Relaxed structures from a DFT study of the reaction SiF2* → SiF* + F* on Mo(110) precovered with 10.7 O per nm²

They can include metastable forms and reference structures, such as a clean host or a free molecule. Learned potentials proposed many of the starting structures, and made any amorphous part.

A slab (Mo64O12), relaxed in rev-vdW-DF2 with the first 32 atoms held:
76
Lattice="10.9074 0 0 -3.6358 10.2836 0 0 0 22.5" pbc="T T F"
Mo 0 0 6
Mo 2.727 0 6
Mo 5.454 0 6
Mo 8.181 0 6
Mo -0.909 2.571 6
Mo 1.818 2.571 6
Mo 4.545 2.571 6
Mo 7.272 2.571 6
Mo -1.818 5.142 6
Mo 0.909 5.142 6
Mo 3.636 5.142 6
Mo 6.363 5.142 6
Mo -2.727 7.713 6
Mo 0 7.713 6
Mo 2.727 7.713 6
Mo 5.454 7.713 6
Mo 0.909 1.285 8.226
Mo 3.636 1.285 8.226
Mo 6.363 1.285 8.226
Mo 9.089 1.285 8.226
Mo 0 3.856 8.226
Mo 2.727 3.856 8.226
Mo 5.454 3.856 8.226
Mo 8.181 3.856 8.226
Mo -0.909 6.427 8.226
Mo 1.818 6.427 8.226
Mo 4.545 6.427 8.226
Mo 7.272 6.427 8.226
Mo -1.818 8.998 8.226
Mo 0.909 8.998 8.226
Mo 3.636 8.998 8.226
Mo 6.363 8.998 8.226
Mo -3.616 10.262 10.415
Mo -0.891 10.263 10.448
Mo 1.849 10.256 10.441
Mo -0.876 2.542 10.475
Mo 1.839 2.542 10.482
Mo 4.551 2.547 10.476
Mo 7.305 2.543 10.501
Mo -1.785 5.126 10.48
Mo 0.926 5.131 10.487
Mo 3.645 5.132 10.483
Mo 6.375 5.131 10.48
Mo -2.698 7.696 10.458
Mo 0.039 7.7 10.476
Mo 2.744 7.702 10.479
Mo 5.467 7.711 10.474
Mo 4.582 10.26 10.466
Mo 6.429 8.884 12.648
Mo -1.833 8.986 12.584
Mo 1.034 1.212 12.656
Mo 6.484 1.243 12.655
Mo 9.315 1.166 12.706
Mo 3.851 1.278 12.656
Mo 0.124 3.816 12.732
Mo 2.845 3.829 12.74
Mo 5.568 3.809 12.729
Mo 8.316 3.786 12.727
Mo 7.298 6.303 12.662
Mo 1.857 6.358 12.735
Mo 4.582 6.357 12.729
Mo 0.893 8.995 12.679
Mo -0.925 6.391 12.756
Mo 3.627 8.961 12.754
O 7.824 0.32 13.837
O -0.569 8.115 13.841
O 1.469 2.75 13.859
O 4.174 2.819 13.9
O 6.888 2.83 13.868
O 9.639 2.805 13.877
O 3.177 5.447 13.936
O 5.925 5.447 13.906
O 8.587 5.449 13.915
O 0.424 5.452 13.916
O 5.079 8.036 13.861
O 2.192 8.078 13.886
